Relaxed structures: Pbcn FeAl3Si2(001) on P4/nmm LaOBr(001)

1 cell of FeAl3Si2(001) on 2 of LaOBr(001), with [010] along [110]; the film is strained by −2.5% and −2.6% in the plane and +1.4% along its normal. The learned potential PET-MAD placed the film on the substrate, for up to three pairs of terminations. DFT then relaxed up to 6 Å on each side of the interface, with the rest of the substrate held and the rest of the film rigid, and the same atoms of each slab alone.

The interface (18 Al, 12 Br, 6 Fe, 12 La, 12 O and 12 Si atoms), relaxed in r2SCAN+rVV10:
72
Lattice="4.1433 4.1433 0 -4.1433 4.1433 0 0 0 50.4" pbc="T T F"
Br -2.073 4.146 7.12
Br 2.07 4.146 7.12
La 0.003 2.072 8.709
La 0.003 6.215 8.709
O -2.067 2.072 9.903
O -4.136 4.145 9.905
O 0.007 4.145 9.905
O -2.067 6.216 9.903
La -2.071 4.146 11.106
La 2.073 4.146 11.106
Br 0 2.072 12.598
Br 0 6.215 12.598
Br -2.072 4.143 14.623
Br 2.072 4.143 14.623
La 0 2.072 16.116
La 0 6.215 16.116
O 0 0 17.311
O -2.072 2.072 17.311
O 2.072 2.072 17.311
O 0 4.143 17.311
La -2.072 4.143 18.505
La 2.072 4.143 18.505
Br 0 2.072 19.999
Br 0 6.215 19.999
Br -2.072 4.143 22.024
Br 2.072 4.143 22.024
La 0 2.075 23.498
La 0.001 6.218 23.517
O 0.001 0.01 24.699
O -2.065 2.076 24.698
O 2.066 2.075 24.698
O -0.001 4.141 24.695
La -2.071 4.148 25.888
La 2.071 4.148 25.89
Br 0.003 2.091 27.448
Br 0.001 6.209 27.388
Al 0.085 2.529 30.423
Al 2.926 3.823 30.457
Si -2.773 3.833 30.734
Si 0.092 5.079 30.742
Fe -1.981 5.862 31.548
Fe 2.12 5.906 31.548
Si 0.032 1.033 32.419
Si 1.424 3.771 32.439
Al -1.102 3.754 32.603
Al 0.017 6.782 32.589
Al -2.078 5.798 33.883
Al 2.058 5.808 33.882
Al -0.036 0.734 35.163
Al 1.138 3.707 35.167
Si -1.403 3.7 35.336
Si -0.042 6.479 35.336
Fe -2.129 5.759 36.254
Fe 2.013 5.759 36.253
Si -0.041 2.332 37.172
Si 2.742 3.701 37.172
Al -3.017 3.711 37.328
Al -0.04 4.862 37.325
Al -2.103 5.814 38.623
Al 2.067 5.783 38.621
Al -0.004 2.697 39.888
Al 3.089 3.741 39.891
Si -2.662 3.774 40.109
Si 0.029 5.226 40.113
Fe -2.01 5.924 40.972
Fe 2.179 5.88 40.971
Si 0.112 0.959 41.759
Si 1.357 3.858 41.768
Al -1.189 3.847 42.202
Al 0.108 6.699 42.201
Al 1.752 2.023 43.466
Al 2.445 5.489 43.477

The strained slab of Pbcn FeAl3Si2(001) alone (18 Al, 6 Fe and 12 Si atoms), relaxed in r2SCAN+rVV10:
36
Lattice="4.1433 4.1433 0 -4.1433 4.1433 0 0 0 26.88" pbc="T T F"
Al 0.088 2.558 6.916
Al 2.939 3.849 6.916
Si -2.778 3.855 7.209
Si 0.094 5.127 7.209
Fe -1.975 5.885 8.02
Fe 2.123 5.93 8.021
Si 0.036 1.053 8.9
Si 1.435 3.797 8.9
Al -1.097 3.78 9.074
Al 0.019 6.807 9.074
Al -2.076 5.821 10.356
Al 2.06 5.828 10.356
Al -0.033 0.754 11.638
Al 1.14 3.727 11.641
Si -1.4 3.719 11.812
Si -0.04 6.499 11.811
Fe -2.127 5.779 12.729
Fe 2.015 5.779 12.728
Si -0.039 2.351 13.648
Si 2.744 3.721 13.647
Al -3.015 3.73 13.803
Al -0.038 4.882 13.801
Al -2.101 5.833 15.099
Al 2.069 5.803 15.096
Al -0.002 2.716 16.363
Al 3.091 3.761 16.366
Si -2.659 3.794 16.585
Si 0.032 5.245 16.588
Fe -2.007 5.943 17.447
Fe 2.181 5.899 17.447
Si 0.114 0.979 18.234
Si 1.359 3.877 18.243
Al -1.187 3.866 18.678
Al 0.11 6.718 18.676
Al 1.754 2.042 19.942
Al 2.447 5.508 19.952

The interface (18 Al, 12 Br, 6 Fe, 12 La, 12 O and 12 Si atoms), relaxed in r2SCAN+rVV10:
72
Lattice="4.1433 4.1433 0 -4.1433 4.1433 0 0 0 50.4" pbc="T T F"
Br -2.073 4.146 7.405
Br 2.07 4.146 7.405
La 0.003 2.072 8.993
La 0.003 6.215 8.993
O -2.067 2.072 10.188
O -4.136 4.145 10.19
O 0.007 4.145 10.19
O -2.067 6.216 10.188
La -2.071 4.146 11.39
La 2.073 4.146 11.39
Br 0 2.072 12.882
Br 0 6.215 12.882
Br -2.072 4.143 14.907
Br 2.072 4.143 14.907
La 0 2.072 16.401
La 0 6.215 16.401
O 0 0 17.595
O -2.072 2.072 17.595
O 2.072 2.072 17.595
O 0 4.143 17.595
La -2.072 4.143 18.789
La 2.072 4.143 18.789
Br 0 2.072 20.283
Br 0 6.215 20.283
Br -2.072 4.143 22.308
Br 2.072 4.143 22.308
La 0.006 2.078 23.779
La 0.006 6.222 23.779
O 0.007 0.009 24.964
O -2.064 2.08 24.97
O 2.079 2.08 24.963
O 0.007 4.152 24.97
La -2.064 4.152 26.159
La 2.079 4.153 26.157
Br 0.04 2.07 27.677
Br -0.007 6.254 27.669
Al -1.843 3.942 30.165
Al 1.768 4.486 30.178
Al 0.01 0.959 31.508
Al -1.258 6.377 31.5
Si 0.036 3.473 31.815
Si 1.258 6.376 31.81
Fe -2.067 4.263 32.703
Fe 2.048 4.291 32.727
Si -0.046 7.729 33.547
Si 1.373 2.17 33.55
Al -1.186 2.156 33.741
Al -0.061 5.173 33.741
Al -2.151 4.191 35.052
Al 1.975 4.213 35.057
Al 1.045 2.095 36.362
Al -0.121 7.396 36.359
Si -1.485 2.087 36.517
Si -0.125 4.867 36.517
Fe -2.212 4.147 37.435
Fe 1.93 4.147 37.434
Si -0.123 0.719 38.353
Si -1.483 6.232 38.353
Al -0.122 3.25 38.506
Al 1.044 6.242 38.509
Al -2.171 4.191 39.804
Al 1.974 4.183 39.8
Al -0.077 1.048 41.062
Al -1.167 6.282 41.064
Si -0.054 3.557 41.259
Si 1.345 6.307 41.259
Fe 2.082 4.255 42.149
Fe -2.103 4.299 42.153
Si 1.305 2.211 42.966
Si -0.009 7.664 42.967
Al -1.254 2.212 43.24
Al -0.001 5.105 43.237

The strained slab of Pbcn FeAl3Si2(001) alone (18 Al, 6 Fe and 12 Si atoms), relaxed in r2SCAN+rVV10:
36
Lattice="4.1433 4.1433 0 -4.1433 4.1433 0 0 0 26.88" pbc="T T F"
Al -1.741 3.95 6.91
Al 1.738 4.598 6.91
Al 0.063 0.973 8.188
Al -1.234 6.415 8.187
Si 0.079 3.48 8.583
Si 1.274 6.43 8.575
Fe -2.017 4.284 9.429
Fe 2.076 4.333 9.429
Si 1.432 2.191 10.271
Si -0.016 7.782 10.269
Al -1.134 2.173 10.475
Al -0.034 5.22 10.476
Al -2.115 4.211 11.775
Al 2.003 4.237 11.774
Al 1.078 2.124 13.076
Al -0.088 7.424 13.073
Si -1.452 2.116 13.232
Si -0.091 4.896 13.231
Fe -2.178 4.176 14.149
Fe 1.964 4.176 14.148
Si -0.09 0.748 15.068
Si -1.45 6.261 15.067
Al -0.089 3.279 15.221
Al 1.077 6.271 15.223
Al -2.137 4.22 16.518
Al 2.008 4.212 16.514
Al -0.043 1.076 17.777
Al -1.134 6.311 17.778
Si -0.021 3.586 17.974
Si 1.379 6.335 17.974
Fe -2.069 4.327 18.868
Fe 2.116 4.284 18.863
Si 1.338 2.24 19.681
Si 0.025 7.693 19.681
Al -1.221 2.24 19.954
Al 0.033 5.133 19.951

The interface (18 Al, 12 Br, 6 Fe, 12 La, 12 O and 12 Si atoms), relaxed in r2SCAN+rVV10:
72
Lattice="4.1433 4.1433 0 -4.1433 4.1433 0 0 0 50.4" pbc="T T F"
Br -2.073 4.146 6.966
Br 2.07 4.146 6.966
La 0.003 2.072 8.554
La 0.003 6.215 8.554
O -2.067 2.072 9.748
O -2.067 6.216 9.748
O -4.136 4.145 9.751
O 0.007 4.145 9.751
La -2.071 4.146 10.951
La 2.073 4.146 10.951
Br 0 2.072 12.443
Br 0 6.215 12.443
Br -2.072 4.143 14.468
Br 2.072 4.143 14.468
La 0 2.072 15.961
La 0 6.215 15.961
O 0 0 17.156
O -2.072 2.072 17.156
O 2.072 2.072 17.156
O 0 4.143 17.156
La -2.072 4.143 18.35
La 2.072 4.143 18.35
Br 0 2.072 19.844
Br 0 6.215 19.844
Br -2.072 4.143 21.869
Br 2.072 4.143 21.869
La 0.012 6.192 23.348
La 0.009 2.052 23.365
O 2.078 6.197 24.549
O 0.017 8.256 24.549
O 0.006 4.125 24.558
O -2.055 6.185 24.555
La -2.057 4.115 25.711
La 2.094 4.106 25.776
Br -0.017 2.026 27.258
Br 0.067 6.166 27.294
Al 2.97 3.483 29.242
Al 1.077 4.635 30.44
Al 0.021 1.748 30.521
Si -2.801 2.928 30.847
Si -1.595 5.737 30.831
Fe 3.403 3.748 31.582
Fe -0.804 3.74 31.651
Si -1.494 1.6 32.523
Si 1.294 3.069 32.451
Al -2.901 4.636 32.724
Al 0.112 5.752 32.728
Al -0.851 3.634 33.988
Al 3.291 3.639 33.984
Al 1.2 2.703 35.284
Al 2.367 5.689 35.287
Si -2.946 4.317 35.442
Si -0.163 5.681 35.443
Fe -0.892 3.597 36.359
Fe 3.253 3.597 36.36
Si -0.162 1.539 37.278
Si 1.199 4.313 37.279
Al -1.778 5.692 37.434
Al 1.199 6.844 37.432
Al -0.839 3.639 38.74
Al 3.288 3.651 38.723
Al 0.173 1.586 40.007
Al 1.266 4.634 40.041
Si -2.873 3.016 40.218
Si -1.463 5.777 40.241
Fe 3.381 3.74 41.033
Fe -0.744 3.718 41.087
Si -1.491 1.706 41.938
Si 1.253 2.969 41.977
Al -2.782 4.531 42.251
Al 0.075 5.747 42.264
Al 3.128 3.839 43.49

The strained slab of Pbcn FeAl3Si2(001) alone (18 Al, 6 Fe and 12 Si atoms), relaxed in r2SCAN+rVV10:
36
Lattice="4.1433 4.1433 0 -4.1433 4.1433 0 0 0 28" pbc="T T F"
Al -0.617 7.511 6.84
Al 0.059 1.631 8.12
Al 1.272 4.472 8.122
Si -2.755 2.861 8.421
Si -1.541 5.674 8.406
Fe 3.405 3.643 9.306
Fe -0.759 3.656 9.265
Si -1.447 1.53 10.136
Si 1.307 2.937 10.122
Al -2.871 4.533 10.334
Al 0.142 5.673 10.316
Al 3.328 3.543 11.631
Al -0.817 3.568 11.619
Al 1.219 2.617 12.923
Al 2.385 5.603 12.926
Si -2.928 4.231 13.082
Si -0.145 5.595 13.082
Fe -0.873 3.512 13.999
Fe 3.272 3.511 14
Si -0.143 1.453 14.918
Si 1.217 4.227 14.918
Al -1.76 5.606 15.074
Al 1.218 6.758 15.071
Al -0.821 3.554 16.38
Al 3.306 3.565 16.362
Al 0.191 1.5 17.647
Al 1.285 4.548 17.68
Si -2.854 2.93 17.858
Si -1.445 5.691 17.88
Fe -0.726 3.632 18.727
Fe 3.4 3.654 18.673
Si -1.473 1.62 19.578
Si 1.271 2.883 19.616
Al -2.764 4.445 19.89
Al 0.093 5.661 19.904
Al 3.146 3.753 21.13
